Relaxed structures from a DFT study of interstitial H in amorphous In-Ga-Zn oxide (In:Ga:Zn = 2:1:3)

They can include metastable forms and reference structures, such as a clean host or a free molecule. Learned potentials proposed many of the starting structures, and made any amorphous part.

A periodic cell (Ga12HIn24O90Zn36, charge -1), relaxed in HSE06:
163
Lattice="12.759 0 0 0 12.759 0 0 0 12.759" pbc="T T T"
O 10.052 3.6 0
O 3.288 2.087 0.134
Zn 4.638 3.485 0.135
O 7.307 4.634 0.129
Zn 9.247 0.262 0.463
O 5.63 0.481 0.479
O 3.414 4.954 0.464
Zn 10.623 5.501 0.494
Ga 12.07 9.233 0.64
Zn 1.29 11.571 0.568
Zn 11.643 2.649 0.74
Ga 8.412 3.354 0.795
In 1.361 4.977 1.026
O 10.868 10.605 0.961
Zn 6.469 11.483 0.961
O 6.029 7.074 1.126
O 0.984 9.739 1.058
Zn 2.292 8.413 1.321
O 5.291 9.946 1.311
O 11.456 7.739 1.446
Zn 1.899 1.88 1.509
O 12.116 4.601 1.489
Zn 6.387 5.273 1.716
Zn 9.507 7.924 1.752
O 1.091 0.177 1.861
O 9.307 6.003 1.859
O 5.349 3.409 2.007
O 1.66 6.74 2.19
O 9.121 12.492 2.296
In 5.632 1.297 2.391
O 8.285 2.603 2.459
Zn 5.737 8.394 2.457
O 1.806 3.6 2.619
Ga 10.081 10.984 2.596
O 11.513 2.027 2.685
Zn 4.246 10.709 2.693
Zn 12.541 7.336 2.946
O 5.789 11.947 2.929
O 3.595 1.387 2.99
O 3.486 8.586 2.982
O 9.191 9.424 2.957
Zn 9.726 1.383 3.058
Zn 12.647 0.491 3.306
In 3.749 3.6 3.33
In 11.749 4.045 3.49
O 7.148 5.027 3.532
Ga 2.969 6.869 3.479
Ga 8.882 5.691 3.568
O 2.821 11.184 3.778
O 0.194 8.975 3.947
O 11.278 11.643 3.908
O 4.209 5.636 4.009
Ga 2.867 0.22 4.203
O 12.287 5.927 4.163
O 6.458 8.168 4.199
O 6.328 1.475 4.367
In 7.854 3.018 4.52
O 9.71 4.291 4.525
Zn 6.083 6.286 4.631
O 9.331 7.019 4.734
In 2.08 9.463 4.744
O 1.262 0.904 4.816
In 8.424 8.891 4.873
Ga 11.939 10.111 4.925
In 6.177 12.092 4.944
O 9.404 1.424 5.023
O 2.202 7.23 5.117
O 8.038 11.117 5.163
O 12.354 3.255 5.264
O 3.581 3.132 5.387
O 4.093 0.087 5.64
In 9.828 12.15 5.638
In 1.539 3.02 5.71
O 10.371 9.886 5.819
H 7.096 6.188 5.922
In 0.391 6.404 5.934
O 0.547 10.877 5.875
Zn 10.908 2.244 6.025
Zn 9.883 5.752 6.106
Zn 3.373 5.864 6.128
In 5.237 1.942 6.198
O 5.535 10.314 6.246
O 6.778 3.335 6.263
Zn 0.639 0.011 6.511
O 11.463 0.369 6.626
Zn 5.681 8.366 6.702
O 2.76 9.566 6.693
O 1.778 4.99 6.791
O 7.763 8.655 6.928
O 6.445 0.024 7.005
O 4.869 6.535 6.985
O 12.703 8.257 6.985
Zn 6.755 5.052 7.099
O 11.497 5.83 7.127
In 3.841 11.251 7.091
In 7.429 10.805 7.253
O 1.016 2.109 7.496
O 8.675 5.525 7.672
O 9.355 11.618 7.715
In 0.951 9.928 7.766
Zn 10.411 9.9 7.828
O 10.722 2.799 7.896
O 2.051 12.208 7.957
O 4.574 1.805 8.198
Ga 11.743 7.262 8.23
Zn 8.307 7.384 8.366
In 10.89 0.088 8.642
Zn 9.46 4.045 8.562
In 2.56 1.434 8.681
Ga 12.396 2.742 8.652
O 5.437 8.291 8.719
O 11.929 10.868 8.687
Zn 5.658 0.216 8.778
O 10.212 8.152 8.767
O 5.913 4.889 8.89
Zn 1.829 4.98 8.873
Ga 4.889 6.546 8.98
O 7.241 10.441 9.243
O 4.388 11.19 9.159
Zn 4.744 3.381 9.464
O 0.228 6.919 9.485
O 12.376 1.184 9.63
O 0.194 4.156 9.575
O 3.148 6.26 9.573
O 2.804 3.352 9.706
O 1.688 9.635 9.702
Ga 5.574 9.826 9.675
O 9.457 0.694 10.023
O 8.723 3.551 10.226
O 8.033 6.955 10.337
In 2.29 11.48 10.328
O 6.493 0.171 10.405
In 8.237 11.801 10.429
O 2.783 0.7 10.583
O 9.835 10.316 10.744
Zn 11.806 10.637 10.657
In 7.109 4.839 10.772
Zn 12.384 5.487 10.787
In 9.942 7.934 10.921
In 1.143 8.054 10.947
O 5.462 6.36 11.016
Ga 9.532 2.185 11.244
O 5.615 3.223 11.204
Zn 2.14 2.6 11.373
O 5.767 9.417 11.429
O 10.774 6.155 11.475
O 0.418 11.768 11.493
Zn 12.539 0.849 11.556
O 12.032 8.868 11.563
Zn 6.424 1.519 11.69
In 3.472 6.228 11.661
O 1.203 6.055 11.925
In 6.793 7.696 12.026
O 2.925 8.212 12.214
Zn 3.879 0.352 12.339
O 10.764 1.13 12.347
O 3.119 11.332 12.333
Zn 4.19 9.725 12.449
O 8.15 1.797 12.497
O 0.604 2.428 12.532
Zn 9.296 10.188 12.634
O 8.024 11.593 12.582
O 8.743 8.344 12.692

A periodic cell (Ga12HIn24O90Zn36, charge +1), relaxed in r2SCAN:
163
Lattice="12.759 0 0 0 12.759 0 0 0 12.759" pbc="T T T"
Zn 4.573 3.513 0.119
O 3.188 2.151 0.183
O 7.262 4.72 0.23
O 5.483 0.512 0.386
Zn 9.135 0.281 0.53
Zn 10.534 5.506 0.504
Zn 1.258 11.614 0.537
O 3.35 4.943 0.626
Zn 11.554 2.671 0.706
Ga 12.034 9.271 0.66
Ga 8.345 3.393 0.835
Zn 6.351 11.525 0.77
In 1.266 5.042 1.015
O 10.832 10.683 0.953
O 5.998 7.144 1.216
O 0.903 9.836 1.167
O 5.191 10.031 1.318
O 12.039 4.615 1.439
Zn 2.239 8.552 1.407
Zn 1.745 1.881 1.487
O 11.417 7.8 1.513
Zn 6.243 5.319 1.808
Zn 9.466 7.911 1.794
O 1.161 0.12 1.949
O 9.293 5.99 1.92
O 5.321 3.435 1.99
O 1.614 6.81 2.177
In 5.408 1.347 2.289
O 8.326 2.656 2.515
Zn 5.668 8.504 2.482
O 9.084 12.517 2.453
Ga 10.13 10.96 2.626
O 11.613 2.001 2.658
O 1.588 3.627 2.669
O 6.002 12.073 2.744
Zn 4.369 10.904 2.776
Zn 12.521 7.336 2.971
O 9.197 9.429 2.992
O 3.486 1.499 3.072
Zn 9.84 1.573 3.08
O 3.45 8.666 3.055
In 3.627 3.703 3.24
Zn 12.622 0.379 3.324
In 12.198 3.973 3.428
Ga 2.957 6.888 3.442
O 4.321 5.703 3.519
Ga 8.964 5.623 3.635
O 7.14 5.119 3.658
O 11.331 11.562 3.93
O 3.054 11.287 3.999
In 7.531 12.653 3.988
O 0.318 8.89 4.054
O 12.376 5.907 4.188
O 6.473 8.296 4.212
Ga 2.734 0.326 4.276
O 6.288 1.56 4.288
In 7.703 3.168 4.53
Zn 5.959 6.425 4.476
O 9.6 4.19 4.72
O 1.092 0.973 4.812
O 9.33 6.945 4.831
In 2.219 9.459 4.779
O 9.217 1.188 4.948
In 8.512 8.842 4.918
Ga 12.024 10.001 5.011
O 2.412 7.085 5.188
H 5.663 9.801 5.238
O 8.111 11.099 5.173
O 12.304 3.296 5.338
O 3.524 3.516 5.366
In 10.01 12.017 5.736
In 1.518 3.061 5.811
O 3.57 0.517 5.94
O 10.417 9.825 5.881
O 0.535 10.967 5.895
Zn 10.778 2.314 5.986
In 0.503 6.432 5.971
Zn 3.525 5.522 6.087
In 5.235 1.763 6.231
Zn 9.941 5.63 6.162
O 5.454 9.98 6.175
O 6.692 3.259 6.349
O 5.332 6.248 6.346
Zn 0.602 0.094 6.572
O 11.408 0.476 6.677
O 2.802 9.692 6.729
Zn 5.782 8.116 6.796
O 7.759 8.63 6.941
O 1.818 5.018 6.955
O 12.749 8.3 6.982
In 3.884 11.434 6.99
O 11.54 5.84 7.136
In 7.283 10.871 7.144
O 5.934 12.53 7.079
Zn 6.627 4.954 7.202
O 0.922 2.107 7.546
O 8.495 5.52 7.593
O 9.251 11.602 7.748
In 0.962 10.025 7.776
O 10.618 2.884 7.854
Zn 10.301 9.89 7.939
O 1.949 12.21 8.07
Ga 11.757 7.298 8.207
O 4.587 1.868 8.291
Zn 8.292 7.361 8.387
Zn 9.293 4.038 8.539
In 10.805 0.103 8.696
In 2.541 1.485 8.664
Ga 12.282 2.795 8.666
O 5.315 8.157 8.697
O 11.842 10.897 8.694
O 10.181 8.111 8.771
Zn 5.465 0.178 8.936
O 5.788 4.977 8.978
Zn 1.764 5.054 8.98
O 7.131 10.383 9.145
O 4.287 11.128 9.141
Ga 4.877 6.555 9.42
Zn 4.679 3.409 9.532
O 0.198 6.884 9.491
Ga 5.473 9.773 9.631
O 12.207 1.265 9.691
O 0.152 4.129 9.668
O 1.598 9.643 9.725
O 2.75 3.412 9.75
O 3.081 6.345 9.753
O 9.332 0.691 10.051
O 8.63 3.534 10.226
In 2.236 11.516 10.275
O 7.951 6.958 10.36
In 8.161 11.731 10.377
O 6.415 0.091 10.485
O 2.73 0.762 10.589
O 9.77 10.275 10.726
Zn 11.779 10.632 10.653
Zn 12.275 5.486 10.791
In 7.114 4.86 10.874
In 9.908 7.959 10.934
In 1.11 8.051 10.941
O 5.597 3.266 11.244
O 5.406 6.353 11.238
Ga 9.445 2.168 11.274
Zn 2.026 2.639 11.372
O 5.679 9.389 11.402
O 10.69 6.161 11.499
O 0.353 11.787 11.493
Zn 12.435 0.836 11.578
O 11.983 8.879 11.589
Zn 6.367 1.535 11.663
O 1.134 6.065 11.933
In 3.374 6.28 11.87
In 6.779 7.745 12.129
Zn 3.747 0.415 12.288
O 2.841 8.273 12.3
O 3.043 11.365 12.3
O 10.662 1.104 12.414
Zn 4.111 9.779 12.439
O 8.051 1.821 12.561
O 0.527 2.38 12.567
Zn 9.274 10.211 12.646
O 7.998 11.611 12.582
O 9.968 3.609 12.732
O 8.726 8.366 12.743

A periodic cell (Ga12HIn24O90Zn36, charge +1), relaxed in HSE06:
163
Lattice="12.759 0 0 0 12.759 0 0 0 12.759" pbc="T T T"
Zn 4.559 3.506 0.125
O 3.174 2.15 0.151
O 7.254 4.698 0.238
O 5.463 0.532 0.416
Zn 9.142 0.272 0.532
Zn 10.523 5.491 0.509
Zn 1.252 11.609 0.527
O 3.342 4.956 0.576
Zn 11.558 2.672 0.689
Ga 12.03 9.275 0.667
Ga 8.342 3.381 0.841
Zn 6.347 11.551 0.779
In 1.277 5.079 0.997
O 10.823 10.678 0.961
O 6.03 7.16 1.204
O 0.894 9.84 1.171
O 5.182 10.053 1.323
Zn 1.727 1.891 1.441
O 12.063 4.624 1.418
Zn 2.233 8.56 1.399
O 11.419 7.822 1.541
Zn 6.231 5.328 1.803
Zn 9.469 7.912 1.795
O 1.15 0.137 1.915
O 9.298 5.991 1.934
O 5.295 3.427 2.001
O 1.624 6.822 2.171
In 5.4 1.352 2.32
O 8.322 2.657 2.525
Zn 5.689 8.519 2.462
O 9.103 12.522 2.456
O 11.616 2.013 2.645
O 1.596 3.633 2.602
Ga 10.135 10.959 2.633
Zn 4.375 10.929 2.789
O 6.014 12.091 2.754
Zn 12.536 7.34 2.981
O 9.187 9.439 2.994
O 3.499 1.513 3.104
Zn 9.848 1.595 3.1
O 3.431 8.692 3.059
In 3.604 3.717 3.234
Zn 12.656 0.404 3.323
In 12.257 3.97 3.39
Ga 2.959 6.912 3.44
O 4.319 5.726 3.464
Ga 8.946 5.623 3.639
O 7.123 5.125 3.655
O 11.335 11.56 3.932
O 3.057 11.314 4.014
In 7.563 12.646 3.971
O 0.326 8.894 4.078
O 12.426 5.887 4.179
O 6.464 8.308 4.21
Ga 2.768 0.354 4.323
O 6.321 1.535 4.306
In 7.672 3.185 4.516
Zn 5.934 6.433 4.468
O 9.543 4.195 4.739
O 1.118 0.974 4.832
O 9.311 6.952 4.822
In 2.22 9.486 4.763
In 8.503 8.844 4.909
O 9.235 1.164 4.95
Ga 12.026 10.018 5.008
O 2.409 7.091 5.178
O 8.113 11.104 5.174
O 12.288 3.269 5.288
O 3.406 3.617 5.317
H 5.666 9.785 5.258
In 10.014 12.013 5.736
In 1.472 3.118 5.845
O 10.421 9.828 5.869
O 0.524 10.971 5.912
O 3.645 0.507 5.963
Zn 10.77 2.313 5.996
In 0.495 6.466 5.964
Zn 3.488 5.543 6.075
Zn 9.913 5.636 6.164
O 5.464 9.978 6.189
In 5.362 1.65 6.299
O 6.685 3.243 6.344
O 5.323 6.243 6.34
Zn 0.593 0.101 6.575
O 11.395 0.472 6.693
O 2.791 9.704 6.707
Zn 5.79 8.107 6.801
O 7.769 8.629 6.935
O 1.773 5.059 6.972
O 12.752 8.306 7.001
In 3.89 11.414 7.002
O 11.528 5.876 7.106
In 7.308 10.845 7.148
O 5.976 12.495 7.129
Zn 6.609 4.94 7.203
O 0.932 2.115 7.557
O 8.48 5.51 7.602
O 9.26 11.588 7.732
O 10.634 2.922 7.85
In 0.966 10.023 7.77
Zn 10.319 9.878 7.923
O 1.966 12.211 8.063
Ga 11.759 7.295 8.212
O 4.615 1.827 8.311
Zn 8.306 7.348 8.394
In 2.567 1.475 8.637
Zn 9.284 4.03 8.555
In 10.791 0.08 8.694
Ga 12.282 2.79 8.679
O 5.334 8.136 8.703
O 11.84 10.895 8.696
O 10.186 8.106 8.785
Zn 5.444 0.118 8.989
Zn 1.763 5.049 8.984
O 5.794 4.962 8.989
O 7.133 10.391 9.149
O 4.292 11.098 9.133
Ga 4.892 6.537 9.426
Zn 4.688 3.387 9.538
O 0.191 6.897 9.501
Ga 5.487 9.752 9.626
O 12.175 1.254 9.675
O 2.756 3.391 9.714
O 0.148 4.123 9.68
O 1.588 9.653 9.718
O 3.1 6.333 9.751
O 9.318 0.67 10.042
O 8.622 3.525 10.241
In 2.211 11.521 10.274
O 7.954 6.941 10.375
In 8.156 11.719 10.397
O 6.416 0.066 10.525
O 2.735 0.748 10.556
Zn 11.771 10.616 10.65
O 9.761 10.264 10.733
Zn 12.287 5.497 10.798
In 7.104 4.842 10.892
In 9.905 7.946 10.941
In 1.101 8.067 10.938
O 5.412 6.346 11.241
Ga 9.429 2.148 11.272
Zn 2.02 2.626 11.339
O 5.599 3.256 11.251
O 5.679 9.365 11.393
O 10.697 6.167 11.509
O 0.346 11.784 11.482
Zn 12.417 0.829 11.559
O 11.987 8.877 11.602
Zn 6.367 1.526 11.684
O 1.142 6.096 11.927
In 3.377 6.308 11.853
In 6.789 7.737 12.116
Zn 3.742 0.414 12.279
O 2.837 8.286 12.29
O 3.038 11.366 12.277
O 10.648 1.106 12.394
Zn 4.12 9.788 12.431
O 0.512 2.368 12.526
O 8.053 1.812 12.57
Zn 9.27 10.199 12.649
O 8.001 11.602 12.595
O 9.959 3.601 12.747
O 8.729 8.355 12.736

A periodic cell (Ga12HIn24O90Zn36, charge +1), relaxed in r2SCAN:
163
Lattice="12.759 0 0 0 12.759 0 0 0 12.759" pbc="T T T"
Zn 4.644 3.486 0.115
O 7.302 4.654 0.149
O 3.263 2.114 0.158
Zn 9.24 0.25 0.43
O 5.639 0.504 0.481
Zn 10.575 5.517 0.489
O 3.384 4.917 0.597
Zn 1.278 11.585 0.615
Zn 11.592 2.651 0.741
Ga 12.059 9.212 0.651
Ga 8.381 3.336 0.799
O 10.869 10.611 0.944
Zn 6.494 11.508 0.965
In 1.287 4.975 1.067
O 0.956 9.758 1.099
O 6.054 7.067 1.24
Zn 2.265 8.432 1.325
O 5.348 9.928 1.274
O 11.424 7.706 1.435
Zn 1.819 1.883 1.484
O 12.04 4.605 1.499
Zn 6.373 5.246 1.76
Zn 9.479 7.921 1.76
O 9.247 6.003 1.858
O 1.186 0.142 1.985
O 5.391 3.44 1.974
O 1.595 6.768 2.2
O 9.093 12.481 2.273
In 5.758 1.347 2.394
O 8.182 2.549 2.458
Zn 5.697 8.424 2.524
Zn 4.255 10.728 2.61
Ga 10.095 10.995 2.584
O 11.487 2.009 2.684
O 1.677 3.558 2.675
O 3.51 8.587 2.938
O 5.803 11.96 2.885
O 3.666 1.426 2.977
Zn 9.693 1.373 3.037
Zn 12.473 7.316 2.962
O 9.223 9.421 2.968
In 3.694 3.593 3.194
Zn 12.609 0.493 3.317
In 11.799 4.033 3.507
Ga 2.92 6.887 3.476
O 7.146 5.019 3.65
Ga 8.892 5.679 3.578
O 2.876 11.171 3.771
O 4.135 5.594 3.861
O 0.137 8.977 3.919
O 11.277 11.657 3.917
Ga 2.832 0.233 4.094
O 12.333 5.929 4.224
O 6.455 8.183 4.286
O 6.361 1.453 4.42
O 9.74 4.273 4.512
Zn 5.986 6.295 4.474
In 7.879 3.006 4.574
In 2.049 9.471 4.657
O 1.266 0.944 4.793
O 9.281 6.983 4.788
In 8.495 8.91 4.887
Ga 11.939 10.124 4.938
In 6.137 12.067 4.911
O 9.403 1.419 5.021
O 2.289 7.355 5.144
O 8.009 11.108 5.183
O 12.345 3.27 5.313
O 3.627 3.305 5.379
O 4.047 0.143 5.58
In 1.553 3.035 5.685
In 9.805 12.145 5.65
O 0.631 10.863 5.836
O 10.381 9.91 5.864
Zn 10.918 2.217 6.011
Zn 3.67 5.391 5.989
In 0.53 6.444 5.968
Zn 10.016 5.717 6.066
In 5.204 1.96 6.181
O 5.47 10.273 6.21
O 6.769 3.356 6.303
O 5.363 6.295 6.35
Zn 0.656 0.05 6.471
Zn 5.812 8.296 6.468
O 11.474 0.338 6.617
O 1.93 5.02 6.803
O 2.763 9.584 6.762
O 7.773 8.622 6.924
O 12.752 8.303 7.009
O 6.293 12.711 7.043
O 11.575 5.824 7.132
H 3.231 8.812 7.114
In 3.903 11.394 7.102
Zn 6.72 5.04 7.164
In 7.373 10.787 7.26
O 1 2.118 7.471
O 8.607 5.524 7.536
In 0.846 10.057 7.823
O 9.289 11.631 7.756
O 10.686 2.762 7.89
Zn 10.336 9.919 7.896
O 2.034 12.192 7.908
O 4.522 1.834 8.194
Ga 11.768 7.281 8.219
Zn 8.322 7.358 8.351
Zn 9.398 4.034 8.472
O 5.217 8.193 8.502
In 10.861 0.141 8.645
Ga 12.378 2.769 8.634
In 2.489 1.44 8.723
O 10.203 8.133 8.745
O 11.861 10.909 8.732
Zn 5.615 0.288 8.825
Zn 1.829 5.02 8.889
O 5.82 4.957 8.918
O 7.197 10.304 9.236
O 4.34 11.127 9.172
Ga 4.927 6.575 9.314
Zn 4.697 3.391 9.487
O 0.24 6.894 9.482
O 12.406 1.203 9.624
O 0.191 4.172 9.563
Ga 5.499 9.708 9.579
O 2.77 3.373 9.745
O 3.13 6.296 9.655
O 1.685 9.64 9.692
O 9.416 0.688 10.028
O 8.72 3.553 10.168
O 7.97 6.934 10.308
O 6.459 0.117 10.418
In 2.338 11.451 10.393
In 8.208 11.745 10.379
O 2.806 0.691 10.61
O 9.816 10.282 10.73
Zn 11.783 10.667 10.715
In 7.145 4.827 10.8
Zn 12.337 5.476 10.778
In 9.926 7.945 10.909
In 1.132 8.051 10.941
Ga 9.516 2.191 11.225
O 5.624 3.223 11.19
O 5.425 6.328 11.156
O 5.647 9.252 11.326
Zn 2.111 2.618 11.4
Zn 12.532 0.846 11.547
O 10.728 6.143 11.46
O 0.426 11.77 11.53
O 12.017 8.869 11.563
Zn 6.405 1.496 11.68
In 3.382 6.195 11.781
O 1.161 6.02 11.949
In 6.788 7.685 12.123
O 2.888 8.218 12.23
O 10.758 1.131 12.336
Zn 3.867 0.369 12.41
O 3.129 11.335 12.414
O 8.132 1.796 12.476
Zn 4.189 9.715 12.451
O 8.011 11.586 12.548
O 0.583 2.406 12.575
Zn 9.288 10.192 12.641
O 10.015 3.606 12.748
O 8.731 8.342 12.699

A periodic cell (Ga12HIn24O90Zn36, charge +1), relaxed in HSE06:
163
Lattice="12.759 0 0 0 12.759 0 0 0 12.759" pbc="T T T"
O 3.266 2.089 0.146
Zn 4.625 3.481 0.116
O 7.314 4.638 0.15
Zn 9.233 0.244 0.436
O 5.628 0.494 0.493
O 3.367 4.919 0.544
Zn 10.579 5.506 0.49
Zn 1.268 11.573 0.596
Zn 11.602 2.646 0.729
Ga 12.043 9.219 0.665
Ga 8.409 3.337 0.797
O 10.845 10.604 0.958
Zn 6.484 11.505 0.986
In 1.292 4.999 1.064
O 0.943 9.752 1.096
O 6.083 7.063 1.233
Zn 2.256 8.431 1.317
O 5.336 9.934 1.288
Zn 1.808 1.879 1.46
O 12.056 4.607 1.501
O 11.422 7.722 1.462
Zn 6.392 5.235 1.755
Zn 9.477 7.921 1.757
O 9.256 6.001 1.863
O 1.167 0.142 1.953
O 5.365 3.424 1.983
O 1.606 6.773 2.204
O 9.098 12.489 2.279
In 5.67 1.325 2.399
O 8.257 2.605 2.469
Zn 5.719 8.419 2.51
O 1.695 3.565 2.622
Ga 10.075 10.993 2.595
O 11.501 2.017 2.678
Zn 4.245 10.705 2.651
O 3.501 8.603 2.936
O 5.774 11.957 2.918
O 3.636 1.427 3.019
Zn 9.712 1.377 3.045
Zn 12.483 7.322 2.977
O 9.197 9.424 2.969
In 3.675 3.603 3.193
Zn 12.632 0.508 3.31
In 11.799 4.037 3.501
Ga 2.917 6.913 3.485
O 7.145 5.029 3.645
Ga 8.892 5.674 3.577
O 2.869 11.175 3.815
O 4.113 5.603 3.86
O 0.137 8.985 3.942
O 11.258 11.652 3.925
Ga 2.846 0.229 4.154
O 12.366 5.916 4.222
O 6.45 8.187 4.289
O 6.352 1.466 4.386
In 7.883 3.004 4.549
O 9.745 4.282 4.516
Zn 5.983 6.297 4.479
In 2.03 9.487 4.679
O 1.274 0.938 4.816
O 9.268 6.985 4.781
In 8.492 8.907 4.886
Ga 11.927 10.134 4.942
In 6.16 12.086 4.924
O 9.398 1.419 5.023
O 2.283 7.375 5.149
O 8.013 11.108 5.181
O 12.356 3.242 5.282
O 3.597 3.306 5.364
O 4.076 0.143 5.621
In 1.54 3.036 5.716
In 9.8 12.15 5.653
O 10.374 9.9 5.859
O 0.608 10.862 5.858
Zn 10.911 2.225 6.018
Zn 3.657 5.41 5.974
In 0.527 6.455 5.966
In 5.189 1.993 6.127
Zn 10.005 5.722 6.066
O 5.483 10.298 6.242
O 6.76 3.359 6.26
O 5.363 6.287 6.35
Zn 0.642 0.05 6.488
Zn 5.828 8.299 6.485
O 11.456 0.343 6.63
O 1.92 5.026 6.787
O 2.759 9.604 6.761
O 7.786 8.63 6.926
O 0.008 8.3 7.024
O 6.378 12.741 7.009
O 11.576 5.853 7.115
H 3.204 8.817 7.097
In 3.922 11.389 7.149
Zn 6.72 5.023 7.163
In 7.386 10.784 7.256
O 1.022 2.118 7.498
O 8.605 5.519 7.54
O 9.291 11.623 7.735
In 0.838 10.054 7.828
O 10.703 2.804 7.88
Zn 10.337 9.91 7.885
O 2.053 12.205 7.898
O 4.56 1.874 8.154
Ga 11.778 7.283 8.226
Zn 8.338 7.347 8.357
Zn 9.4 4.037 8.492
O 5.254 8.17 8.517
In 10.838 0.122 8.645
Ga 12.382 2.759 8.644
In 2.547 1.427 8.699
O 11.851 10.908 8.724
Zn 5.813 0.463 8.751
O 10.212 8.125 8.761
Zn 1.84 4.997 8.882
O 5.847 4.951 8.93
O 7.171 10.345 9.23
O 4.277 11.039 9.195
Ga 4.951 6.561 9.324
Zn 4.699 3.409 9.498
O 0.239 6.908 9.496
O 12.343 1.2 9.621
O 0.194 4.171 9.555
O 3.158 6.258 9.645
Ga 5.497 9.696 9.586
O 2.778 3.344 9.728
O 1.624 9.647 9.703
O 9.386 0.67 10.018
O 8.707 3.537 10.176
O 7.974 6.916 10.322
O 6.451 0.139 10.403
In 2.341 11.434 10.386
In 8.188 11.738 10.401
O 2.788 0.674 10.584
O 9.801 10.28 10.727
Zn 11.782 10.65 10.703
In 7.146 4.811 10.814
Zn 12.352 5.479 10.777
In 9.923 7.93 10.916
In 1.103 8.063 10.96
Ga 9.508 2.17 11.222
O 5.626 3.216 11.198
O 5.426 6.32 11.163
O 5.666 9.233 11.329
Zn 2.113 2.582 11.385
Zn 12.514 0.83 11.536
O 10.74 6.148 11.464
O 0.422 11.762 11.517
O 11.999 8.868 11.582
Zn 6.412 1.492 11.701
In 3.374 6.213 11.76
O 1.159 6.046 11.956
In 6.797 7.669 12.117
O 2.879 8.222 12.218
O 10.741 1.121 12.322
Zn 3.866 0.35 12.381
Zn 4.205 9.71 12.445
O 3.128 11.32 12.392
O 8.136 1.796 12.489
O 0.577 2.386 12.547
Zn 9.282 10.185 12.631
O 7.999 11.58 12.555
O 10.03 3.598 12.731
O 8.731 8.336 12.691

A periodic cell (Ga12HIn24O90Zn36, charge +1), relaxed in r2SCAN:
163
Lattice="12.759 0 0 0 12.759 0 0 0 12.759" pbc="T T T"
Zn 4.598 3.433 0.096
O 9.922 3.66 0.07
O 3.201 2.096 0.155
O 7.165 4.661 0.249
Zn 9.191 0.297 0.442
O 5.592 0.449 0.472
Zn 10.494 5.545 0.53
O 3.399 4.909 0.59
Ga 12.094 9.23 0.639
Zn 1.264 11.6 0.592
Zn 11.533 2.699 0.749
Ga 8.283 3.334 0.829
Zn 6.474 11.469 0.936
In 1.263 4.953 1.048
O 10.898 10.618 0.96
O 0.975 9.778 1.122
O 6.445 7.139 1.308
O 5.297 9.896 1.279
Zn 2.26 8.442 1.363
Zn 1.769 1.881 1.485
O 11.999 4.648 1.507
H 7.39 6.935 1.506
O 11.469 7.734 1.456
O 9.111 6.167 1.836
Zn 9.567 8.042 1.769
O 1.117 0.153 1.949
Zn 6.123 5.116 1.888
O 5.322 3.309 1.956
O 1.617 6.745 2.178
O 9.114 12.511 2.272
In 5.717 1.276 2.405
O 8.139 2.521 2.472
Zn 5.694 8.526 2.611
Zn 4.229 10.797 2.588
Ga 10.113 11.032 2.591
O 11.489 2.025 2.689
O 1.658 3.567 2.66
O 5.837 11.918 2.901
O 3.632 1.386 3.015
Zn 12.538 7.32 2.968
O 3.526 8.547 2.985
O 9.212 9.479 2.979
Zn 9.695 1.404 3.052
In 3.665 3.552 3.225
Zn 12.611 0.498 3.342
O 4.403 5.608 3.376
Ga 3.009 6.777 3.39
In 11.799 4.031 3.512
Ga 8.87 5.706 3.561
O 7.141 5.013 3.659
O 2.851 11.17 3.753
O 11.31 11.654 3.915
O 0.264 8.916 4.004
Ga 2.82 0.213 4.166
O 12.285 5.939 4.218
O 6.473 8.162 4.296
O 6.327 1.464 4.424
O 9.727 4.292 4.462
Zn 5.971 6.276 4.524
In 7.865 3.008 4.577
In 2.181 9.396 4.717
O 1.255 0.948 4.835
O 9.275 6.994 4.781
In 8.504 8.926 4.904
Ga 12.001 10.113 4.925
In 6.157 12.085 4.95
O 9.406 1.44 5.03
O 2.412 7.005 5.112
O 8.045 11.123 5.18
O 12.344 3.295 5.332
O 3.594 3.405 5.378
O 4.046 0.134 5.632
In 1.543 3.038 5.738
In 9.838 12.149 5.652
O 10.418 9.883 5.823
O 0.594 10.904 5.87
Zn 10.908 2.246 6.047
In 0.499 6.379 5.959
Zn 9.985 5.724 6.059
In 5.189 1.986 6.181
Zn 3.523 5.614 6.193
O 5.52 10.31 6.217
O 6.741 3.393 6.292
O 5.302 6.316 6.361
Zn 0.633 0.028 6.529
Zn 5.738 8.342 6.524
O 11.455 0.378 6.643
O 2.79 9.512 6.681
O 1.849 4.995 6.937
O 7.76 8.637 6.918
O 6.41 0.014 7.024
O 0.001 8.216 6.987
O 11.532 5.771 7.145
In 3.81 11.268 7.054
Zn 6.682 5.054 7.191
In 7.408 10.806 7.265
O 0.974 2.122 7.514
O 8.569 5.55 7.536
In 0.968 9.932 7.754
Zn 10.421 9.889 7.838
O 9.342 11.589 7.754
O 10.672 2.827 7.909
O 2.029 12.209 7.974
O 4.535 1.856 8.191
Ga 11.767 7.231 8.217
Zn 8.311 7.393 8.34
Zn 9.383 4.087 8.493
O 5.338 8.187 8.568
In 10.878 0.077 8.667
In 2.513 1.458 8.712
Ga 12.346 2.764 8.676
O 10.223 8.123 8.739
O 11.94 10.855 8.686
Zn 5.596 0.238 8.763
Zn 1.773 5.027 8.973
O 5.814 4.986 8.966
O 4.353 11.163 9.123
O 7.222 10.307 9.245
Ga 4.931 6.604 9.359
Zn 4.697 3.397 9.486
O 0.233 6.842 9.494
O 12.362 1.188 9.648
Ga 5.499 9.765 9.56
O 0.176 4.107 9.689
O 3.132 6.322 9.686
O 1.698 9.625 9.704
O 2.774 3.394 9.762
O 9.398 0.703 10.009
O 8.703 3.604 10.2
O 7.994 6.96 10.305
In 2.277 11.491 10.325
O 6.436 0.115 10.381
In 8.202 11.768 10.37
O 2.778 0.717 10.61
O 9.849 10.315 10.713
Zn 11.83 10.649 10.653
Zn 12.292 5.46 10.826
In 7.11 4.831 10.875
In 1.153 8.028 10.922
In 9.975 7.984 10.896
Ga 9.463 2.2 11.21
O 5.611 3.213 11.194
O 5.441 6.393 11.222
O 5.634 9.357 11.331
Zn 2.052 2.622 11.387
O 10.707 6.173 11.503
O 0.399 11.795 11.521
Zn 12.486 0.866 11.574
O 12.046 8.871 11.558
Zn 6.355 1.458 11.668
In 3.365 6.178 11.786
O 1.154 6.009 11.948
In 6.857 7.819 11.958
O 10.706 1.192 12.335
O 2.888 8.196 12.266
Zn 3.823 0.366 12.38
Zn 4.129 9.73 12.43
O 3.085 11.336 12.367
O 8.074 1.816 12.464
O 8.005 11.596 12.544
O 0.533 2.454 12.586
Zn 9.348 10.26 12.617
O 8.761 8.407 12.68
